Relaxed structures from a DFT study of interstitial O in amorphous Ga-Zn oxide (Ga:Zn = 1:5)

They can include metastable forms and reference structures, such as a clean host or a free molecule. Learned potentials proposed many of the starting structures, and made any amorphous part.

A periodic cell (Ga12O79Zn60, charge -2), relaxed in r2SCAN:
151
Lattice="12.3414 0 0 0 12.3414 0 0 0 12.3414" pbc="T T T"
O 5.308 6.992 0.054
Zn 3.441 7.669 0.088
O 0.848 3.926 0.345
Ga 0.186 11.725 0.338
Zn 3.135 10.324 0.382
Zn 2.881 2.872 0.527
Zn 6.445 10.924 0.616
O 4.551 11.595 0.691
O 8.007 2.278 0.834
O 4.698 3.796 0.754
Zn 11.867 8.344 0.907
Ga 1.459 5.542 1.036
Zn 8.656 8.047 0.997
O 9.491 12.034 1.026
Zn 9.137 3.808 1.387
O 6.944 9.129 1.37
O 12.26 0.761 1.548
O 0.075 6.629 1.52
O 2.781 8.816 1.533
O 12.278 10.259 1.502
Ga 6.181 7.443 1.631
Zn 0.187 2.739 1.731
O 7.744 6.502 1.812
Ga 8.242 0.791 1.914
O 10.159 8.676 1.975
Zn 10.302 10.634 2.108
O 2.201 2.39 2.245
Zn 4.427 5.044 2.215
O 6.963 11.872 2.231
O 10.991 3.693 2.467
O 2.498 5.289 2.546
Zn 1.457 9.86 2.652
Zn 4.42 11.791 2.683
Zn 11.491 5.566 2.832
Zn 1.542 0.728 2.939
O 4.936 6.95 2.867
Zn 7.016 10.129 3.244
O 2.442 11.469 3.229
Zn 11.052 0.605 3.252
O 8.188 3.914 3.275
Zn 3.787 8.515 3.28
O 9.154 1.271 3.489
O 5.018 10.049 3.508
O 4.645 1.091 3.618
Zn 8.157 5.859 3.567
Zn 3.607 2.674 3.666
Ga 9.958 8.206 3.819
O 4.945 4.147 3.858
O 10.046 6.338 3.93
Zn 9.783 3.088 3.978
O 10.26 11.287 3.96
O 8.281 8.87 4.138
O 0.212 1.061 4.311
O 2.155 9.047 4.3
Zn 6.652 3.419 4.358
Ga 2.16 5.258 4.383
O 0.397 5.872 4.519
Zn 5.155 6.038 4.724
O 11.414 8.748 4.76
Zn 0.745 7.819 4.929
O 2.277 3.487 4.981
Zn 8.721 12.259 4.976
O 6.987 5.844 5.112
Zn 5.505 0.517 5.197
Zn 0.444 2.708 5.199
O 3.357 6.403 5.164
Zn 2.35 10.951 5.173
O 6.988 11.272 5.186
O 10.919 3.339 5.483
Zn 5.181 10.255 5.474
Zn 11.235 10.552 5.491
Zn 10.998 5.404 5.622
O 6.335 2.179 5.796
Zn 7.999 9.645 5.898
O 5.213 8.55 6.23
O 3.985 11.691 6.168
O 0.676 10.995 6.326
Zn 3.406 7.893 6.472
O 8.799 0.956 6.673
Ga 7.675 6.351 6.736
O 1.476 7.972 6.749
O 9.651 10.463 6.7
O 9.379 5.715 6.761
Zn 10.343 2.128 6.945
Zn 2.759 3.123 6.938
O 0.933 2.255 7.078
O 7.926 8.168 7.223
Zn 0.563 0.341 7.286
Ga 7.194 1.676 7.337
O 11.913 5.409 7.429
Zn 1.297 6.267 7.607
Zn 0.602 9.47 7.616
O 2.617 4.886 7.656
O 6.253 5.86 7.894
Zn 9.646 8.838 7.925
Zn 4.342 0.156 7.989
O 11.103 0.586 8.03
Zn 5.883 8.049 8.007
O 6.278 0.295 8.159
Zn 0.097 3.644 8.161
Zn 4.303 5.6 8.245
Zn 9.454 11.834 8.194
O 3.655 2.015 8.293
Ga 10.21 5.272 8.374
O 3.961 7.527 8.384
O 10.445 3.409 8.454
O 11.441 8.522 8.564
O 7.578 2.882 8.672
Zn 7.038 4.615 9.245
O 1.225 0.391 9.256
O 1.525 9.843 9.259
O 8.69 5.658 9.416
O 9.371 10.125 9.442
Zn 2.063 2.103 9.626
Zn 9.254 2.422 9.647
O 1.424 6.821 9.586
Zn 2.715 8.328 9.573
O 6.335 8.466 9.849
O 3.978 11.615 9.816
O 8.828 0.518 9.912
Zn 11.737 0.88 9.858
Zn 4.63 2.724 9.877
O 0.882 3.634 9.926
Ga 12.076 7.404 9.935
Zn 6.908 0.311 10.027
O 4.098 4.597 9.959
O 11.109 5.85 10.114
Ga 2.132 11.336 10.064
Zn 2.16 5.082 10.209
Zn 11.052 9.965 10.347
Zn 7.915 9.452 10.392
Zn 5.109 9.975 10.391
O 5.854 1.683 10.986
O 10.767 2.117 11.009
Zn 6.713 6.89 10.983
Ga 9.445 5.971 11.07
O 6.723 10.923 11.055
O 3.138 1.965 11.237
O 6.689 4.854 11.167
O 3.56 9.134 11.156
O 11.435 11.672 11.184
Zn 11.668 3.856 11.346
O 11.732 8.497 11.362
O 8.576 7.597 11.461
Zn 9.754 0.449 11.642
Zn 4.343 0.481 11.559
Zn 4.719 5.176 11.698
O 1.84 11.521 11.905
O 2.654 5.954 12.036
Zn 6.464 3.073 12.277
O 9.958 4.712 12.257

A periodic cell (Ga12O79Zn60, charge -2), relaxed in HSE06:
151
Lattice="12.3414 0 0 0 12.3414 0 0 0 12.3414" pbc="T T T"
O 5.313 6.988 0.059
Zn 3.45 7.668 0.095
O 0.85 3.929 0.349
Ga 0.185 11.712 0.335
Zn 3.137 10.321 0.362
Zn 2.883 2.882 0.524
Zn 6.434 10.918 0.624
O 4.546 11.593 0.695
O 8.006 2.282 0.843
O 4.695 3.802 0.751
Zn 11.859 8.336 0.898
Ga 1.458 5.542 1.04
Zn 8.644 8.041 1.009
O 9.505 12.042 1.033
Zn 9.151 3.802 1.382
O 6.935 9.123 1.373
O 12.264 0.754 1.533
O 0.082 6.628 1.525
O 2.789 8.825 1.531
O 12.282 10.253 1.498
Ga 6.178 7.441 1.634
Zn 0.198 2.735 1.733
O 7.734 6.504 1.824
Ga 8.252 0.792 1.912
O 10.158 8.671 1.969
Zn 10.307 10.626 2.107
O 2.205 2.382 2.239
Zn 4.417 5.046 2.214
O 6.981 11.874 2.223
O 10.998 3.693 2.463
O 2.489 5.278 2.55
Zn 1.467 9.86 2.65
Zn 4.407 11.793 2.686
Zn 11.5 5.569 2.844
Zn 1.53 0.726 2.929
O 4.929 6.955 2.861
Zn 11.048 0.605 3.235
Zn 7.013 10.137 3.247
O 2.432 11.472 3.231
O 8.192 3.915 3.282
Zn 3.791 8.531 3.275
O 9.155 1.273 3.486
O 5.019 10.058 3.515
O 4.641 1.091 3.619
Zn 8.163 5.853 3.574
Zn 3.606 2.676 3.658
O 4.948 4.148 3.849
Ga 9.966 8.205 3.812
O 10.051 6.343 3.933
Zn 9.791 3.088 3.97
O 10.265 11.294 3.952
O 8.296 8.877 4.127
O 0.202 1.085 4.287
O 2.159 9.05 4.303
Zn 6.65 3.419 4.356
Ga 2.163 5.252 4.385
O 0.405 5.87 4.524
Zn 5.157 6.033 4.708
O 11.418 8.748 4.748
Zn 0.751 7.821 4.932
O 2.279 3.486 4.981
Zn 8.72 12.264 4.972
O 6.988 5.855 5.115
Zn 5.496 0.527 5.199
Zn 0.442 2.706 5.206
O 3.359 6.389 5.166
Zn 2.347 10.954 5.172
O 6.994 11.267 5.185
O 10.915 3.343 5.484
Zn 5.189 10.264 5.481
Zn 11.232 10.549 5.48
Zn 10.996 5.4 5.633
O 6.342 2.177 5.797
Zn 8.01 9.636 5.888
O 5.207 8.566 6.242
O 3.988 11.697 6.167
O 0.673 11.002 6.326
Zn 3.41 7.875 6.472
O 8.797 0.963 6.671
Ga 7.676 6.352 6.735
O 9.652 10.465 6.694
O 9.376 5.714 6.771
O 1.478 7.967 6.751
Zn 10.336 2.137 6.948
Zn 2.749 3.126 6.941
O 0.925 2.259 7.083
O 7.931 8.163 7.216
Zn 0.554 0.343 7.301
Ga 7.195 1.676 7.337
O 11.909 5.414 7.437
Zn 1.296 6.266 7.615
Zn 0.616 9.47 7.613
O 2.617 4.886 7.657
O 6.257 5.857 7.889
Zn 9.646 8.853 7.923
Zn 4.345 0.159 7.993
O 11.095 0.59 8.032
Zn 5.884 8.034 8.004
O 6.281 0.299 8.157
Zn 0.094 3.651 8.17
Zn 9.45 11.838 8.187
O 3.649 2.013 8.296
Zn 4.3 5.599 8.262
Ga 10.207 5.27 8.378
O 3.959 7.52 8.384
O 10.444 3.412 8.459
O 11.445 8.54 8.57
O 7.576 2.877 8.67
Zn 7.051 4.616 9.239
O 1.544 9.848 9.247
O 1.22 0.388 9.262
O 8.695 5.655 9.422
O 9.362 10.124 9.442
Zn 2.06 2.097 9.63
Zn 9.254 2.416 9.646
O 1.418 6.822 9.593
Zn 2.713 8.325 9.572
O 6.336 8.468 9.844
O 3.973 11.611 9.816
O 8.827 0.516 9.917
Zn 11.728 0.864 9.859
Zn 4.612 2.716 9.888
O 0.883 3.631 9.93
Ga 12.074 7.412 9.928
Zn 6.907 0.316 10.028
O 4.09 4.591 9.967
O 11.102 5.869 10.102
Ga 2.132 11.337 10.061
Zn 2.156 5.084 10.22
Zn 11.045 9.959 10.342
Zn 7.903 9.463 10.391
Zn 5.109 9.972 10.387
O 5.848 1.681 10.991
O 10.769 2.111 11.008
Zn 6.722 6.896 10.99
Ga 9.453 5.975 11.067
O 6.715 10.926 11.061
O 3.132 1.954 11.242
O 6.684 4.855 11.158
O 3.567 9.123 11.153
O 11.434 11.662 11.185
Zn 11.669 3.845 11.352
O 11.729 8.492 11.357
O 8.581 7.59 11.47
Zn 9.762 0.449 11.644
Zn 4.343 0.475 11.556
Zn 4.727 5.176 11.695
O 1.832 11.508 11.895
O 2.65 5.959 12.047
O 9.962 4.715 12.247
Zn 6.461 3.071 12.277

A periodic cell (Ga12O78Zn60), relaxed in r2SCAN:
150
Lattice="12.3414 0 0 0 12.3414 0 0 0 12.3414" pbc="T T T"
Zn 3.51 7.593 0.009
Zn 6.296 2.583 0.316
Zn 3.135 10.254 0.325
Ga 0.236 11.728 0.328
O 0.901 3.859 0.4
Zn 2.832 2.806 0.544
Zn 6.408 10.916 0.599
O 4.799 3.743 0.729
O 4.514 11.563 0.682
Zn 11.889 8.319 0.822
O 8.058 2.198 0.883
Ga 1.53 5.508 0.976
Zn 8.658 8.186 0.982
O 9.554 11.991 1.042
Zn 9.193 3.781 1.335
O 6.876 9.091 1.329
O 0.144 6.605 1.404
O 0.012 10.214 1.436
O 12.329 0.748 1.547
Ga 6.224 7.357 1.538
O 2.824 8.72 1.462
O 7.832 6.488 1.671
Zn 0.248 2.724 1.876
Ga 8.321 0.703 1.976
O 10.22 8.643 1.96
Zn 10.41 10.596 2.087
Zn 4.496 4.983 2.211
O 6.975 11.844 2.203
O 2.262 2.392 2.301
O 11.003 3.694 2.44
O 2.572 5.291 2.487
Zn 1.508 9.79 2.61
Zn 11.514 5.587 2.729
Zn 4.406 11.766 2.667
O 4.982 6.899 2.796
Zn 1.596 0.697 2.945
Zn 11.1 0.59 3.242
O 8.216 3.898 3.217
Zn 3.85 8.494 3.201
Zn 7.007 10.096 3.192
O 2.445 11.417 3.216
Zn 8.2 5.846 3.442
O 9.194 1.236 3.543
O 5.028 10.035 3.484
O 4.674 1.07 3.586
Zn 3.646 2.649 3.755
Ga 9.984 8.2 3.799
O 4.988 4.116 3.851
O 10.082 6.32 3.894
O 10.351 11.265 3.916
Zn 9.803 3.073 3.953
O 8.3 8.869 4.072
O 0.246 1.185 4.243
Zn 6.712 3.414 4.343
Ga 2.194 5.254 4.323
O 2.208 8.977 4.262
O 0.431 5.859 4.426
Zn 5.179 6.019 4.697
O 11.412 8.71 4.798
Zn 0.756 7.799 4.886
O 7.036 5.881 4.99
Zn 8.812 12.205 5.041
Zn 5.606 0.508 5.125
O 2.323 3.53 5.059
Zn 0.462 2.757 5.235
Zn 2.383 10.925 5.154
O 6.991 11.299 5.156
O 3.393 6.273 5.26
Zn 5.183 10.261 5.445
O 10.908 3.369 5.485
Zn 11.022 5.411 5.517
Zn 11.284 10.543 5.461
O 6.331 2.205 5.785
Zn 7.997 9.684 5.812
O 3.992 11.677 6.145
O 5.184 8.528 6.155
O 0.708 11.024 6.292
Zn 3.388 7.894 6.408
Ga 7.668 6.465 6.591
O 9.63 10.595 6.584
O 8.781 0.99 6.698
O 1.477 7.938 6.718
O 9.344 5.753 6.772
Zn 10.307 2.17 6.933
Zn 2.763 3.205 7.009
O 0.965 2.276 7.093
O 7.947 8.239 7.129
Zn 0.568 0.354 7.286
Ga 7.174 1.706 7.332
O 11.992 5.338 7.342
Zn 1.325 6.278 7.63
Zn 0.621 9.483 7.55
O 6.293 5.989 7.777
Zn 9.637 8.952 7.815
Zn 4.317 0.159 7.93
Zn 5.837 8.103 7.918
O 11.111 0.665 8.017
O 2.581 4.846 8.122
O 6.237 0.37 8.194
Zn 0.052 3.552 8.201
Ga 10.321 5.277 8.201
Zn 9.456 11.904 8.166
O 3.655 2.033 8.31
Zn 4.338 5.659 8.341
O 3.886 7.528 8.378
O 11.414 8.582 8.381
O 10.381 3.46 8.481
O 7.573 2.928 8.664
Zn 6.859 4.615 9.067
O 1.476 9.846 9.236
O 1.207 0.429 9.258
O 9.379 10.205 9.351
Zn 2.074 2.124 9.635
O 1.186 6.846 9.618
Zn 2.607 8.306 9.567
Zn 9.199 2.447 9.689
O 6.327 8.623 9.689
Zn 4.773 2.583 9.827
O 10.482 6.186 9.788
Ga 11.834 7.496 9.812
O 3.939 11.625 9.778
O 8.825 0.536 9.923
Zn 11.71 0.906 9.864
O 4.955 4.52 9.857
Zn 6.921 0.257 10.03
O 0.753 3.591 10.002
Ga 2.093 11.341 10.018
Zn 1.935 5.11 10.148
Zn 5.074 10.024 10.308
Zn 7.951 9.537 10.374
Zn 10.985 10.055 10.361
O 7.615 5.436 10.615
Zn 6.678 7.121 10.827
O 10.697 2.11 11.038
O 5.86 1.549 11.085
O 3.579 9.071 11.103
O 6.71 10.912 11.056
O 3.193 2.054 11.211
Ga 9.237 6.036 11.212
O 11.459 11.715 11.19
O 11.595 8.516 11.297
O 8.589 7.823 11.432
Zn 4.238 0.424 11.536
Zn 11.659 3.715 11.526
Zn 9.731 0.433 11.662
Zn 4.69 5.062 11.657
O 2.732 5.813 11.881
O 1.885 11.53 11.87
O 10.079 4.8 12.258
O 5.368 6.832 12.28
